Relaxed structures from a DFT study of Zn on Ir's site at the 1/2⟨110⟩ edge dislocation in Ir (Fm-3m)

They can include metastable forms and reference structures, such as a clean host or a free molecule. Learned potentials proposed many of the starting structures, and made any amorphous part.

The defect in the perfect supercell (Ir287Zn), relaxed in PBEsol with the first 48 atoms held:
288
Lattice="21.6691 0 0 10.8345 19.9043 0 0 0 9.383" pbc="T T T"
Ir 5.417 6.635 0
Ir 8.126 6.635 0
Ir 10.835 6.635 0
Ir 13.543 6.635 0
Ir 9.48 2.212 0.782
Ir 17.606 8.846 0.782
Ir 20.315 8.846 0.782
Ir 23.023 8.846 0.782
Ir 20.315 15.481 0.782
Ir 8.126 4.423 1.564
Ir 10.835 4.423 1.564
Ir 18.96 11.058 1.564
Ir 21.669 11.058 1.564
Ir 9.48 0 2.346
Ir 6.772 6.635 2.346
Ir 9.48 6.635 2.346
Ir 12.189 6.635 2.346
Ir 20.315 13.27 2.346
Ir 16.252 8.846 3.128
Ir 18.96 8.846 3.128
Ir 21.669 8.846 3.128
Ir 24.378 8.846 3.128
Ir 9.48 4.423 3.91
Ir 20.315 11.058 3.91
Ir 5.417 6.635 4.692
Ir 8.126 6.635 4.692
Ir 10.835 6.635 4.692
Ir 13.543 6.635 4.692
Ir 9.48 2.212 5.473
Ir 17.606 8.846 5.473
Ir 20.315 8.846 5.473
Ir 23.023 8.846 5.473
Ir 20.315 15.481 5.473
Ir 8.126 4.423 6.255
Ir 10.835 4.423 6.255
Ir 18.96 11.058 6.255
Ir 21.669 11.058 6.255
Ir 9.48 0 7.037
Ir 6.772 6.635 7.037
Ir 9.48 6.635 7.037
Ir 12.189 6.635 7.037
Ir 20.315 13.27 7.037
Ir 16.252 8.846 7.819
Ir 18.96 8.846 7.819
Ir 21.669 8.846 7.819
Ir 24.378 8.846 7.819
Ir 9.48 4.423 8.601
Ir 20.315 11.058 8.601
Ir 0.004 0.007 0.002
Ir 2.707 -0.002 0.001
Ir 5.418 0.001 0.001
Ir 8.127 -0.001 -0.001
Ir 10.834 -0.001 -0.001
Ir 13.542 0.002 0.001
Ir 16.253 -0.001 0.001
Ir 18.958 0.004 0.001
Ir 16.252 6.635 0.001
Ir 18.961 6.635 0
Ir 21.669 6.635 0.001
Ir 24.378 6.635 0.001
Ir 8.127 13.27 0
Ir 10.832 13.27 0
Ir 16.251 13.27 0
Ir 18.961 13.27 -0.001
Ir 21.669 13.27 0
Ir 24.378 13.27 0
Ir 27.088 13.271 -0.001
Ir 1.356 2.216 0.783
Ir 4.065 2.212 0.782
Ir 6.771 2.212 0.783
Ir 12.189 2.211 0.783
Ir 14.895 2.212 0.783
Ir 17.604 2.215 0.782
Ir 20.315 2.211 0.78
Ir 6.772 8.846 0.782
Ir 9.48 8.846 0.781
Ir 12.189 8.847 0.783
Ir 14.898 8.845 0.782
Ir 25.732 8.846 0.782
Ir 9.48 15.477 0.787
Ir 12.18 15.487 0.776
Ir 14.895 15.483 0.78
Ir 17.606 15.481 0.782
Ir 23.023 15.48 0.782
Ir 25.734 15.483 0.78
Ir 28.45 15.487 0.777
Ir 2.705 4.416 1.562
Ir 5.417 4.424 1.564
Ir 13.543 4.424 1.564
Ir 16.256 4.416 1.562
Ir 18.962 4.425 1.565
Ir 21.668 4.426 1.565
Ir 8.126 11.056 1.563
Ir 10.835 11.056 1.564
Ir 13.543 11.059 1.563
Ir 16.252 11.058 1.564
Ir 24.378 11.057 1.564
Ir 27.087 11.059 1.563
Ir 10.836 17.693 1.565
Ir 13.537 17.694 1.57
Ir 16.254 17.693 1.566
Ir 18.961 17.692 1.564
Ir 21.668 17.693 1.564
Ir 24.376 17.693 1.567
Ir 27.091 17.695 1.572
Ir 29.792 17.693 1.569
Ir 1.355 0 2.342
Ir 4.062 0 2.345
Ir 6.772 0.001 2.346
Ir 12.188 0 2.345
Ir 14.898 0.001 2.345
Ir 17.605 0.001 2.343
Ir 4.063 6.634 2.346
Ir 14.898 6.633 2.346
Ir 17.606 6.634 2.346
Ir 20.315 6.633 2.348
Ir 23.024 6.634 2.346
Ir 9.48 13.267 2.349
Ir 12.188 13.272 2.345
Ir 14.898 13.27 2.345
Ir 17.606 13.27 2.345
Ir 23.024 13.269 2.345
Ir 25.733 13.27 2.345
Ir 28.442 13.271 2.346
Ir 31.149 19.897 2.337
Ir 2.71 2.211 3.131
Ir 5.418 2.211 3.128
Ir 8.126 2.212 3.128
Ir 10.834 2.212 3.128
Ir 13.542 2.211 3.128
Ir 16.25 2.211 3.131
Ir 18.96 2.211 3.123
Ir 21.67 2.211 3.124
Ir 5.418 8.848 3.128
Ir 8.126 8.846 3.128
Ir 10.834 8.846 3.128
Ir 13.542 8.848 3.128
Ir 10.833 15.484 3.13
Ir 13.543 15.481 3.125
Ir 16.252 15.481 3.127
Ir 18.96 15.481 3.127
Ir 21.669 15.481 3.127
Ir 24.377 15.481 3.127
Ir 27.086 15.481 3.126
Ir 29.797 15.483 3.131
Ir 4.063 4.423 3.909
Ir 6.771 4.423 3.91
Ir 12.189 4.423 3.91
Ir 14.897 4.423 3.91
Ir 17.606 4.424 3.91
Ir 20.315 4.416 3.914
Ir 23.024 4.423 3.911
Ir 6.771 11.058 3.909
Ir 9.48 11.065 3.905
Ir 12.189 11.057 3.909
Ir 14.898 11.058 3.91
Ir 17.606 11.059 3.909
Ir 23.024 11.058 3.909
Ir 25.732 11.058 3.91
Ir 12.194 17.692 3.91
Ir 14.902 17.693 3.91
Ir 17.606 17.693 3.909
Ir 20.315 17.693 3.91
Ir 23.023 17.692 3.91
Ir 25.728 17.692 3.909
Ir 28.436 17.693 3.909
Ir 31.149 17.693 3.91
Ir 2.708 0 4.694
Ir 5.418 0 4.692
Ir 8.126 0.001 4.692
Ir 10.835 0 4.692
Ir 13.543 0 4.692
Ir 16.252 0 4.695
Ir 16.253 6.633 4.691
Ir 18.961 6.635 4.692
Ir 21.669 6.635 4.692
Ir 24.377 6.633 4.691
Ir 8.125 13.27 4.696
Ir 10.835 13.27 4.696
Ir 13.545 13.27 4.689
Ir 16.253 13.27 4.691
Ir 18.961 13.27 4.691
Ir 21.669 13.269 4.691
Ir 24.378 13.27 4.691
Ir 27.085 13.27 4.689
Ir 10.833 19.902 4.689
Ir 29.797 19.901 4.69
Ir 1.353 2.21 5.474
Ir 4.062 2.211 5.474
Ir 6.771 2.212 5.474
Ir 12.189 2.212 5.474
Ir 14.897 2.211 5.474
Ir 17.607 2.209 5.474
Ir 20.315 2.214 5.47
Ir 6.771 8.847 5.473
Ir 9.48 8.848 5.472
Ir 12.189 8.847 5.474
Ir 14.897 8.848 5.473
Ir 25.733 8.847 5.473
Ir 9.481 15.489 5.483
Ir 12.19 15.48 5.477
Ir 14.897 15.48 5.475
Ir 17.607 15.481 5.474
Ir 23.023 15.481 5.474
Ir 25.733 15.481 5.474
Ir 28.44 15.48 5.477
Ir 13.538 17.691 6.248
Ir 27.093 17.691 6.25
Ir 2.708 4.422 6.256
Ir 5.417 4.424 6.255
Ir 13.543 4.423 6.255
Ir 16.252 4.422 6.256
Ir 18.96 4.425 6.256
Ir 21.669 4.425 6.256
Ir 8.127 11.055 6.255
Ir 10.833 11.056 6.255
Ir 13.54 11.065 6.257
Ir 16.252 11.057 6.255
Ir 24.378 11.057 6.255
Ir 27.09 11.065 6.258
Ir 10.838 17.693 6.25
Ir 16.254 17.693 6.252
Ir 18.962 17.692 6.255
Ir 21.669 17.693 6.256
Ir 24.376 17.693 6.253
Ir 29.794 17.692 6.255
Ir 4.061 -0.002 7.039
Ir 6.772 0.001 7.037
Ir 12.189 0 7.038
Ir 20.315 0.004 7.033
Ir 4.063 6.635 7.037
Ir 14.897 6.636 7.037
Ir 17.606 6.634 7.037
Ir 20.315 6.635 7.038
Ir 23.023 6.635 7.037
Ir 9.48 13.27 7.04
Ir 12.191 13.266 7.037
Ir 14.9 13.269 7.037
Ir 17.607 13.27 7.037
Ir 23.024 13.27 7.037
Ir 25.73 13.269 7.037
Ir 28.439 13.265 7.036
Ir 12.179 19.898 7.043
Ir 25.734 19.902 7.039
Ir 28.45 19.898 7.044
Ir 2.707 2.21 7.82
Ir 5.417 2.212 7.819
Ir 8.126 2.211 7.819
Ir 10.834 2.211 7.82
Ir 13.544 2.211 7.819
Ir 16.254 2.21 7.82
Ir 18.963 2.21 7.819
Ir 21.668 2.211 7.819
Ir 5.417 8.846 7.819
Ir 8.126 8.846 7.818
Ir 10.834 8.846 7.819
Ir 13.543 8.847 7.819
Ir 10.837 15.477 7.819
Ir 13.543 15.482 7.818
Ir 16.253 15.479 7.818
Ir 18.961 15.482 7.82
Ir 21.668 15.482 7.82
Ir 24.377 15.48 7.818
Ir 27.088 15.483 7.818
Ir 29.791 15.474 7.818
Ir 4.064 4.423 8.601
Ir 6.771 4.423 8.601
Ir 12.189 4.423 8.601
Ir 14.898 4.423 8.6
Ir 17.606 4.425 8.6
Ir 20.315 4.421 8.601
Ir 23.023 4.426 8.601
Ir 6.771 11.055 8.602
Ir 9.48 11.06 8.601
Ir 12.189 11.056 8.602
Ir 14.897 11.058 8.602
Ir 17.606 11.058 8.601
Ir 23.023 11.058 8.601
Ir 25.732 11.058 8.602
Ir 12.197 17.692 8.601
Ir 14.901 17.693 8.6
Ir 17.595 17.693 8.601
Ir 20.315 17.693 8.601
Ir 23.035 17.693 8.601
Ir 25.729 17.692 8.603
Ir 28.433 17.693 8.602
Zn 31.15 17.692 8.601
Ir 13.541 13.271 9.382
